Relaxed structures: Fm-3m Al(100) on R-3m TlBiTe2(10-11)

9 cells of Al(100) on 2 of TlBiTe2(10-11), with [011] along [01-1-1]; the film is strained by +3.6% and −2.8% in the plane and −0.2% along its normal. The learned potential PET-MAD placed the film on the substrate, for up to three pairs of terminations. DFT then relaxed up to 6 Å on each side of the interface, with the rest of the substrate held and the rest of the film rigid, and the same atoms of each slab alone.

The interface (54 Al, 12 Bi, 24 Te and 12 Tl atoms), relaxed in r2SCAN+rVV10:
102
Lattice="-2.2658 7.9116 0 -9.063 0 0 0 0 48" pbc="T T F"
Bi -4.571 0.558 6.794
Te -2.198 2.106 7.364
Te -6.864 2.185 7.387
Tl -4.481 4.451 8.237
Tl -9.197 4.736 8.22
Te -6.819 6.919 9.317
Te -2.267 6.917 9.378
Bi -6.9 0.995 10.252
Bi -2.205 1.018 10.26
Te -9.08 3.01 11.188
Te -4.521 3.001 11.256
Tl -6.797 5.316 12.22
Tl -2.266 5.316 12.22
Te -9.063 7.635 13.157
Te -4.532 7.635 13.157
Bi -9.063 1.685 14.155
Bi -4.532 1.685 14.155
Te -6.797 3.646 15.152
Te -2.266 3.646 15.152
Tl -9.063 5.965 16.09
Tl -4.532 5.965 16.09
Te -9.063 0.373 17.028
Te -4.532 0.373 17.028
Bi -6.797 2.334 18.025
Bi -2.266 2.334 18.025
Te -9.063 4.295 19.023
Te -4.532 4.295 19.023
Tl -6.797 6.614 19.96
Tl -2.266 6.614 19.96
Te -6.797 1.021 20.898
Te -2.266 1.021 20.898
Bi -9.063 2.982 21.896
Bi -4.532 2.982 21.896
Te -6.797 4.944 22.893
Te -2.266 4.944 22.893
Tl -9.063 7.263 23.831
Tl -4.532 7.263 23.831
Te -9.084 1.681 24.768
Te -4.536 1.687 24.753
Bi -6.83 3.654 25.655
Bi -2.18 3.804 25.678
Te -4.556 5.636 26.529
Te -9.05 5.67 26.707
Tl -4.486 0.548 27.798
Tl -2.335 7.24 28.266
Te -7.307 2.007 28.743
Te -2.624 3.202 29.149
Bi -6.383 5.407 29.234
Al -6.638 0.843 31.149
Al -3.935 1.752 31.224
Al -7.482 3.5 31.18
Al -1.883 5.282 31.224
Al -1.075 2.567 31.259
Al -4.676 4.425 31.305
Al -8.289 6.152 31.272
Al -5.4 7.141 31.253
Al -2.669 7.858 31.267
Al -5.7 2.635 33.133
Al -2.16 0.892 33.232
Al -8.386 1.73 33.187
Al -2.876 3.519 33.193
Al -9.192 4.395 33.185
Al -6.461 5.289 33.232
Al -3.694 6.17 33.202
Al -7.212 7.91 33.222
Al -9.995 7.022 33.264
Al -0.397 0 35.201
Al -6.691 0.875 35.188
Al -3.926 1.759 35.177
Al -1.137 2.628 35.169
Al -7.428 3.511 35.174
Al -4.673 4.384 35.174
Al -1.91 5.278 35.174
Al -8.192 6.151 35.215
Al -5.427 7.037 35.188
Al -2.157 0.874 37.154
Al -8.451 1.753 37.154
Al -5.682 2.632 37.154
Al -2.913 3.511 37.154
Al -9.206 4.391 37.154
Al -6.437 5.27 37.154
Al -3.668 6.149 37.154
Al -9.962 7.028 37.154
Al -7.192 7.907 37.154
Al -6.689 0.872 39.16
Al -3.92 1.751 39.16
Al -1.151 2.63 39.16
Al -7.445 3.509 39.16
Al -4.675 4.388 39.16
Al -1.906 5.267 39.16
Al -8.2 6.146 39.16
Al -5.431 7.025 39.16
Al -2.661 7.904 39.16
Al -2.158 0.873 41.186
Al -8.451 1.753 41.186
Al -5.682 2.632 41.186
Al -2.913 3.511 41.186
Al -9.207 4.39 41.186
Al -6.438 5.269 41.186
Al -3.668 6.148 41.186
Al -9.962 7.027 41.186
Al -7.193 7.906 41.186

The slab of R-3m TlBiTe2(10-11) alone (12 Bi, 24 Te and 12 Tl atoms), relaxed in r2SCAN+rVV10:
48
Lattice="-2.2658 7.9116 0 -9.063 0 0 0 0 35.84" pbc="T T F"
Bi -4.571 0.558 6.686
Te -2.198 2.106 7.256
Te -6.864 2.185 7.279
Tl -4.481 4.451 8.129
Tl -9.197 4.736 8.112
Te -6.819 6.919 9.209
Te -2.267 6.917 9.27
Bi -6.9 0.995 10.144
Bi -2.205 1.018 10.152
Te -9.08 3.01 11.08
Te -4.521 3.001 11.148
Tl -6.797 5.316 12.112
Tl -2.266 5.316 12.112
Te -9.063 7.635 13.049
Te -4.532 7.635 13.049
Bi -9.063 1.685 14.047
Bi -4.532 1.685 14.047
Te -6.797 3.646 15.044
Te -2.266 3.646 15.044
Tl -9.063 5.965 15.982
Tl -4.532 5.965 15.982
Te -9.063 0.373 16.92
Te -4.532 0.373 16.92
Bi -6.797 2.334 17.917
Bi -2.266 2.334 17.917
Te -9.063 4.295 18.915
Te -4.532 4.295 18.915
Tl -6.797 6.614 19.852
Tl -2.266 6.614 19.852
Te -6.797 1.021 20.79
Te -2.266 1.021 20.79
Bi -9.063 2.982 21.788
Bi -4.532 2.982 21.788
Te -6.797 4.944 22.785
Te -2.266 4.944 22.785
Tl -9.063 7.263 23.723
Tl -4.532 7.263 23.723
Te -4.535 1.701 24.682
Te -9.06 1.685 24.759
Bi -6.869 3.668 25.673
Bi -2.161 3.685 25.699
Te -9.065 5.662 26.609
Te -4.516 5.646 26.668
Tl -4.608 0.21 27.61
Tl -11.191 7.883 27.589
Te -2.225 2.391 28.524
Te -6.852 2.5 28.563
Bi -4.491 4.051 29.134

The strained slab of Fm-3m Al(100) alone (54 Al atoms), relaxed in r2SCAN+rVV10:
54
Lattice="-2.2658 7.9116 0 -9.063 0 0 0 0 24" pbc="T T F"
Al -0.398 0.005 7.037
Al -6.692 0.884 7.037
Al -3.922 1.764 7.037
Al -1.153 2.643 7.037
Al -7.447 3.522 7.037
Al -4.678 4.401 7.037
Al -1.908 5.28 7.037
Al -8.202 6.159 7.037
Al -5.433 7.038 7.037
Al -4.929 0.005 9.052
Al -2.16 0.885 9.052
Al -8.454 1.764 9.052
Al -5.685 2.643 9.052
Al -2.915 3.522 9.052
Al -9.209 4.401 9.052
Al -6.44 5.28 9.052
Al -3.671 6.159 9.052
Al -9.964 7.038 9.052
Al -0.398 0.006 11.048
Al -6.692 0.885 11.048
Al -3.922 1.764 11.048
Al -1.153 2.643 11.048
Al -7.447 3.522 11.048
Al -4.678 4.401 11.048
Al -1.908 5.28 11.048
Al -8.202 6.159 11.048
Al -5.433 7.039 11.048
Al -4.929 0.006 13.006
Al -2.16 0.885 13.006
Al -8.454 1.764 13.006
Al -5.685 2.643 13.006
Al -2.915 3.522 13.006
Al -9.209 4.401 13.006
Al -6.44 5.28 13.006
Al -3.671 6.16 13.006
Al -9.964 7.039 13.006
Al -0.398 0.003 15.012
Al -6.692 0.882 15.012
Al -3.923 1.761 15.012
Al -1.154 2.64 15.012
Al -7.447 3.52 15.012
Al -4.678 4.399 15.012
Al -1.909 5.278 15.012
Al -8.203 6.157 15.012
Al -5.433 7.036 15.012
Al -4.93 0.005 17.038
Al -2.16 0.884 17.038
Al -8.454 1.763 17.038
Al -5.685 2.642 17.038
Al -2.916 3.521 17.038
Al -9.209 4.401 17.038
Al -6.44 5.28 17.038
Al -3.671 6.159 17.038
Al -9.965 7.038 17.038

The interface (54 Al, 12 Bi, 24 Te and 12 Tl atoms), relaxed in r2SCAN+rVV10:
102
Lattice="-2.2658 7.9116 0 -9.063 0 0 0 0 48" pbc="T T F"
Tl -6.84 4.03 6.797
Te -9.037 6.234 7.611
Te -4.564 6.217 7.609
Bi -4.537 0.015 8.699
Bi -0.061 0.148 8.792
Te -2.237 2.235 9.621
Te -6.831 2.26 9.589
Tl -9.094 4.527 10.438
Tl -4.502 4.507 10.43
Te -6.789 6.936 11.505
Te -2.273 6.94 11.516
Bi -6.797 1.036 12.491
Bi -2.266 1.036 12.491
Te -9.063 2.997 13.488
Te -4.532 2.997 13.488
Tl -6.797 5.316 14.426
Tl -2.266 5.316 14.426
Te -9.063 7.635 15.363
Te -4.532 7.635 15.363
Bi -9.063 1.685 16.361
Bi -4.532 1.685 16.361
Te -6.797 3.646 17.358
Te -2.266 3.646 17.358
Tl -9.063 5.965 18.296
Tl -4.532 5.965 18.296
Te -9.063 0.373 19.234
Te -4.532 0.373 19.234
Bi -6.797 2.334 20.231
Bi -2.266 2.334 20.231
Te -9.063 4.295 21.229
Te -4.532 4.295 21.229
Tl -6.797 6.614 22.166
Tl -2.266 6.614 22.166
Te -6.797 1.021 23.104
Te -2.266 1.021 23.104
Bi -9.063 2.982 24.102
Bi -4.532 2.982 24.102
Te -2.267 4.841 25.121
Te -6.776 4.887 25.155
Tl -4.361 7.082 25.813
Tl -9.207 7.139 25.863
Te -4.583 1.541 26.819
Te -9.003 1.539 26.956
Tl -6.76 6.537 28.237
Bi -6.759 2.883 28.289
Te -3.954 5.108 28.978
Bi -2.341 1.419 29.203
Te -9.444 4.995 29.253
Al -6.981 1.474 31.023
Al -2.374 5.819 31.152
Al -8.54 6.795 31.198
Al -0.638 0.528 31.297
Al -4.28 2.32 31.283
Al -1.511 3.179 31.311
Al -7.802 4.078 31.295
Al -5.191 4.94 31.286
Al -5.868 7.6 31.251
Al -5.282 0.582 33.218
Al -2.506 1.415 33.242
Al -8.792 2.289 33.163
Al -6.072 3.176 33.219
Al -3.298 4.082 33.161
Al -9.584 4.981 33.202
Al -6.87 5.842 33.234
Al -4.085 6.697 33.16
Al -10.273 7.598 33.183
Al -1.528 3.195 35.148
Al -2.298 5.838 35.144
Al -0.764 0.558 35.185
Al -7.076 1.433 35.17
Al -4.288 2.319 35.174
Al -7.84 4.072 35.166
Al -5.061 4.954 35.161
Al -8.582 6.713 35.19
Al -5.793 7.588 35.179
Al -5.305 0.561 37.136
Al -2.536 1.44 37.136
Al -8.83 2.319 37.136
Al -6.061 3.199 37.136
Al -3.291 4.077 37.136
Al -9.585 4.957 37.136
Al -6.816 5.836 37.136
Al -4.046 6.715 37.136
Al -10.34 7.594 37.136
Al -0.774 0.558 39.142
Al -7.068 1.438 39.142
Al -4.299 2.317 39.142
Al -1.53 3.196 39.142
Al -7.823 4.075 39.142
Al -5.054 4.954 39.142
Al -2.285 5.833 39.142
Al -8.579 6.712 39.142
Al -5.809 7.591 39.142
Al -5.306 0.56 41.167
Al -2.536 1.439 41.167
Al -8.83 2.318 41.167
Al -6.061 3.198 41.167
Al -3.292 4.077 41.167
Al -9.585 4.956 41.167
Al -6.816 5.835 41.167
Al -4.047 6.714 41.167
Al -10.341 7.593 41.167

The slab of R-3m TlBiTe2(10-11) alone (12 Bi, 24 Te and 12 Tl atoms), relaxed in r2SCAN+rVV10:
48
Lattice="-2.2658 7.9116 0 -9.063 0 0 0 0 36" pbc="T T F"
Tl -6.84 4.03 6.501
Te -9.037 6.234 7.315
Te -4.564 6.217 7.313
Bi -4.537 0.015 8.403
Bi -0.061 0.148 8.496
Te -2.237 2.235 9.325
Te -6.831 2.26 9.293
Tl -9.094 4.527 10.142
Tl -4.502 4.507 10.134
Te -6.789 6.936 11.209
Te -2.273 6.94 11.22
Bi -6.797 1.036 12.194
Bi -2.266 1.036 12.194
Te -9.063 2.997 13.192
Te -4.532 2.997 13.192
Tl -6.797 5.316 14.13
Tl -2.266 5.316 14.13
Te -9.063 7.635 15.067
Te -4.532 7.635 15.067
Bi -9.063 1.685 16.065
Bi -4.532 1.685 16.065
Te -6.797 3.646 17.062
Te -2.266 3.646 17.062
Tl -9.063 5.965 18
Tl -4.532 5.965 18
Te -9.063 0.373 18.938
Te -4.532 0.373 18.938
Bi -6.797 2.334 19.935
Bi -2.266 2.334 19.935
Te -9.063 4.295 20.933
Te -4.532 4.295 20.933
Tl -6.797 6.614 21.87
Tl -2.266 6.614 21.87
Te -6.797 1.021 22.808
Te -2.266 1.021 22.808
Bi -9.063 2.982 23.805
Bi -4.532 2.982 23.805
Te -6.802 5.01 24.762
Te -2.267 4.996 24.758
Tl -9.082 7.424 25.898
Tl -4.495 7.401 25.9
Te -9.073 1.821 26.692
Te -4.507 1.802 26.713
Bi -2.21 3.873 27.481
Bi -6.797 4.014 27.569
Te -9.047 5.695 28.694
Te -4.538 5.677 28.695
Tl -6.762 7.844 29.446
